Relaxed structures: P4/nmm BiOI(001) on P41212 TeO2(100)

7 cells of BiOI(001) on 3 of TeO2(100), with [120] along [011]; the film is strained by +1.2% and −3.7% in the plane and +3.0% along its normal. The learned potential PET-MAD placed the film on the substrate, for up to three pairs of terminations. DFT then relaxed up to 6 Å on each side of the interface, with the rest of the substrate held and the rest of the film rigid, and the same atoms of each slab alone.

The interface (28 Bi, 28 I, 124 O and 48 Te atoms), relaxed in r2SCAN+rVV10:
228
Lattice="4.7759 7.6001 0 -9.5518 7.6001 0 0 0 50.4" pbc="T T F"
Te -4.876 7.51 6.503
Te -0.1 7.51 6.503
Te 4.676 7.51 6.503
O -6.37 6.397 6.678
O -1.594 6.397 6.678
O 3.181 6.397 6.678
O -0.716 1.507 7.241
O -5.492 9.107 7.241
O -0.716 9.107 7.241
O -3.124 4.142 7.474
O 1.652 4.142 7.474
O -3.124 11.742 7.474
O -8.668 6.99 8.062
O -3.892 6.99 8.062
O 0.884 6.99 8.062
Te -2.534 5.553 8.46
Te 2.242 5.553 8.46
Te -2.534 13.153 8.46
Te -2.299 2.028 8.713
Te -7.075 9.628 8.713
Te -2.299 9.628 8.713
O -1.153 3.411 9.296
O -5.928 11.011 9.296
O -1.153 11.011 9.296
O -6.433 8.184 9.802
O -1.657 8.184 9.802
O 3.119 8.184 9.802
O -4.053 5.252 9.895
O 0.723 5.252 9.895
O -4.053 12.852 9.895
O 1.242 2.409 10.358
O -3.534 10.009 10.358
O 1.242 10.009 10.358
Te -4.66 3.823 10.962
Te 0.116 3.823 10.962
Te -4.66 11.423 10.962
Te -4.909 7.614 11.123
Te -0.133 7.615 11.123
Te 4.643 7.615 11.123
O -6.035 6.19 11.673
O -1.259 6.19 11.673
O 3.517 6.19 11.673
O -3.045 4.289 12.223
O 1.731 4.289 12.223
O -3.045 11.889 12.223
O -0.656 1.411 12.3
O -5.432 9.011 12.3
O -0.656 9.011 12.3
O -8.396 7.111 12.799
O -3.62 7.111 12.799
O 1.155 7.111 12.799
Te -2.497 5.7 13.346
Te 2.279 5.7 13.346
Te -2.497 13.3 13.346
Te -2.279 1.9 13.565
Te -7.055 9.5 13.565
Te -2.279 9.5 13.565
O -1.155 3.311 14.112
O -5.931 10.911 14.112
O -1.155 10.911 14.112
O -4.119 5.211 14.611
O 0.656 5.211 14.611
O -4.119 12.811 14.611
O -6.507 8.089 14.688
O -1.731 8.089 14.688
O 3.045 8.089 14.688
O 1.233 2.389 15.187
O -3.543 9.989 15.187
O 1.233 9.989 15.187
Te -4.667 3.8 15.734
Te 0.109 3.8 15.734
Te -4.667 11.4 15.734
Te -4.885 7.6 15.953
Te -0.109 7.6 15.953
Te 4.667 7.6 15.953
O -6.008 6.189 16.5
O -1.233 6.189 16.5
O 3.543 6.189 16.5
O -3.045 4.289 16.999
O 1.731 4.289 16.999
O -3.045 11.889 16.999
O -0.656 1.411 17.076
O -5.432 9.011 17.076
O -0.656 9.011 17.076
O -8.396 7.111 17.575
O -3.62 7.111 17.575
O 1.155 7.111 17.575
Te -2.497 5.7 18.122
Te 2.279 5.7 18.122
Te -2.497 13.3 18.122
Te -2.279 1.9 18.341
Te -7.055 9.5 18.341
Te -2.279 9.5 18.341
O -1.155 3.311 18.888
O -5.931 10.911 18.888
O -1.155 10.911 18.888
O -4.119 5.211 19.387
O 0.656 5.211 19.387
O -4.119 12.811 19.387
O -6.507 8.089 19.464
O -1.731 8.089 19.464
O 3.045 8.089 19.464
O 1.251 2.398 20.01
O -3.518 9.997 20.004
O 1.256 9.998 20.005
Te -4.65 3.812 20.546
Te 0.12 3.813 20.546
Te -4.646 11.413 20.549
Te -4.885 7.616 20.705
Te -0.117 7.616 20.71
Te 4.649 7.627 20.724
O -5.99 6.206 21.328
O -1.22 6.197 21.307
O 3.544 6.208 21.331
O -0.734 1.437 21.808
O -5.479 9.038 21.776
O -0.721 9.033 21.786
O -3.107 4.38 21.87
O 1.653 4.381 21.879
O -3.107 11.986 21.86
O -8.377 7.214 22.349
O -3.587 7.218 22.342
O 1.157 7.202 22.372
Te -7.259 5.821 22.944
Te -2.479 5.818 22.941
Te 2.289 5.815 22.949
Te -7.008 9.348 23.176
Te -2.231 9.365 23.197
Te 2.52 9.363 23.229
O -0.938 3.224 23.634
O -5.685 10.806 23.572
O -0.905 10.833 23.564
O -6.415 7.977 24.197
O -1.644 8.017 24.245
O 3.109 8.005 24.262
O -4.053 5.343 24.367
O 0.733 5.286 24.435
O -4.096 12.937 24.35
O 1.558 2.565 24.942
O -3.258 2.622 24.989
O -3.195 10.259 24.968
Te -4.709 3.776 25.116
Te -4.689 11.351 25.109
Te 0.106 3.702 25.162
I -0.751 1.017 28.119
I 0.615 6.453 28.124
I -4.848 7.541 28.114
I -3.456 12.972 28.14
I -2.784 4.295 28.161
I -1.447 9.673 28.168
I -6.917 10.789 28.202
Bi -0.073 3.729 30.032
Bi -5.527 4.823 30.029
Bi 3.333 5.908 30.021
Bi -2.119 6.994 30.01
Bi -7.579 8.076 30.013
Bi 1.289 9.152 30.013
Bi -4.165 10.238 30.028
O -1.779 2.645 31.224
O 1.634 4.822 31.226
O -3.828 5.904 31.223
O -0.41 8.075 31.221
O -5.871 9.159 31.223
O -2.459 11.333 31.224
O -4.507 14.59 31.22
O 0.951 2.103 31.292
O -1.097 5.361 31.292
O -6.555 6.444 31.287
O 2.314 7.531 31.285
O -3.144 8.618 31.29
O 0.271 10.789 31.287
O -5.189 11.876 31.29
Bi -0.753 1.019 32.493
Bi -2.8 4.277 32.493
Bi 0.612 6.448 32.493
Bi -4.847 7.534 32.493
Bi -1.435 9.705 32.493
Bi -6.894 10.791 32.493
Bi -3.482 12.962 32.493
I -0.075 3.729 34.369
I -5.534 4.814 34.369
I 3.336 5.9 34.369
I -2.122 6.986 34.369
I -7.58 8.072 34.369
I 1.289 9.157 34.369
I -4.169 10.243 34.369
I -0.753 1.016 37.645
I -2.8 4.274 37.645
I 0.611 6.445 37.645
I -4.847 7.531 37.645
I -1.436 9.702 37.645
I -6.894 10.788 37.645
I -3.483 12.959 37.645
Bi -0.077 3.731 39.519
Bi -5.535 4.817 39.519
Bi 3.334 5.903 39.519
Bi -2.124 6.989 39.519
Bi -7.582 8.074 39.519
Bi 1.287 9.16 39.519
Bi -4.171 10.246 39.519
O -1.782 2.645 40.729
O 1.63 4.816 40.729
O -3.828 5.902 40.729
O -0.417 8.073 40.729
O -5.875 9.159 40.729
O -2.464 11.331 40.729
O -4.511 14.588 40.729
O 0.948 2.1 40.788
O -1.099 5.357 40.788
O -6.557 6.443 40.788
O 2.312 7.529 40.788
O -3.146 8.614 40.788
O 0.265 10.786 40.788
O -5.193 11.871 40.788
Bi -0.757 1.018 41.995
Bi -2.804 4.275 41.995
Bi 0.607 6.447 41.995
Bi -4.851 7.532 41.995
Bi -1.439 9.704 41.995
Bi -6.898 10.79 41.995
Bi -3.486 12.961 41.995
I -0.072 3.732 43.875
I -5.53 4.818 43.875
I 3.339 5.903 43.875
I -2.119 6.989 43.875
I -7.577 8.075 43.875
I 1.292 9.161 43.875
I -4.166 10.246 43.875

The strained slab of P4/nmm BiOI(001) alone (28 Bi, 28 I and 28 O atoms), relaxed in r2SCAN+rVV10:
84
Lattice="4.7759 7.6001 0 -9.5518 7.6001 0 0 0 28.8" pbc="T T F"
I -0.76 1.01 6.532
I -2.808 4.267 6.531
I 0.603 6.439 6.531
I -4.853 7.523 6.532
I -1.443 9.695 6.53
I -6.901 10.784 6.531
I -3.489 12.952 6.53
Bi -0.078 3.73 8.411
Bi -5.537 4.814 8.411
Bi 3.332 5.901 8.411
Bi -2.124 6.987 8.411
Bi -7.582 8.071 8.411
Bi 1.286 9.157 8.411
Bi -4.172 10.243 8.41
O -1.787 2.641 9.617
O 1.625 4.812 9.618
O -3.833 5.899 9.616
O -0.423 8.07 9.618
O -5.879 9.156 9.618
O -2.47 11.326 9.618
O -4.514 14.584 9.618
O 0.942 2.097 9.68
O -1.105 5.354 9.681
O -6.562 6.44 9.681
O 2.306 7.527 9.681
O -3.153 8.612 9.681
O 0.26 10.782 9.682
O -5.198 11.869 9.68
Bi -0.762 1.016 10.887
Bi -2.808 4.273 10.887
Bi 0.603 6.445 10.887
Bi -4.855 7.53 10.887
Bi -1.444 9.702 10.887
Bi -6.902 10.787 10.887
Bi -3.491 12.959 10.887
I -0.084 3.725 12.764
I -5.542 4.811 12.764
I 3.327 5.897 12.764
I -2.131 6.982 12.764
I -7.589 8.068 12.764
I 1.281 9.154 12.764
I -4.178 10.24 12.764
I -0.762 1.013 16.039
I -2.809 4.27 16.039
I 0.602 6.441 16.039
I -4.856 7.527 16.039
I -1.444 9.699 16.039
I -6.902 10.784 16.039
I -3.491 12.956 16.039
Bi -0.086 3.728 17.914
Bi -5.544 4.814 17.914
Bi 3.325 5.899 17.914
Bi -2.133 6.985 17.914
Bi -7.591 8.071 17.914
Bi 1.279 9.157 17.914
Bi -4.179 10.242 17.914
O -1.79 2.641 19.123
O 1.621 4.813 19.123
O -3.837 5.899 19.123
O -0.426 8.07 19.123
O -5.884 9.156 19.123
O -2.472 11.327 19.123
O -4.519 14.584 19.123
O 0.939 2.096 19.183
O -1.108 5.354 19.183
O -6.566 6.439 19.183
O 2.304 7.525 19.183
O -3.154 8.611 19.183
O 0.257 10.782 19.183
O -5.201 11.868 19.183
Bi -0.766 1.015 20.39
Bi -2.812 4.272 20.39
Bi 0.599 6.443 20.39
Bi -4.859 7.529 20.39
Bi -1.448 9.701 20.39
Bi -6.906 10.786 20.39
Bi -3.495 12.958 20.39
I -0.081 3.728 22.27
I -5.539 4.814 22.27
I 3.33 5.9 22.27
I -2.128 6.986 22.27
I -7.586 8.071 22.27
I 1.284 9.157 22.27
I -4.174 10.243 22.27
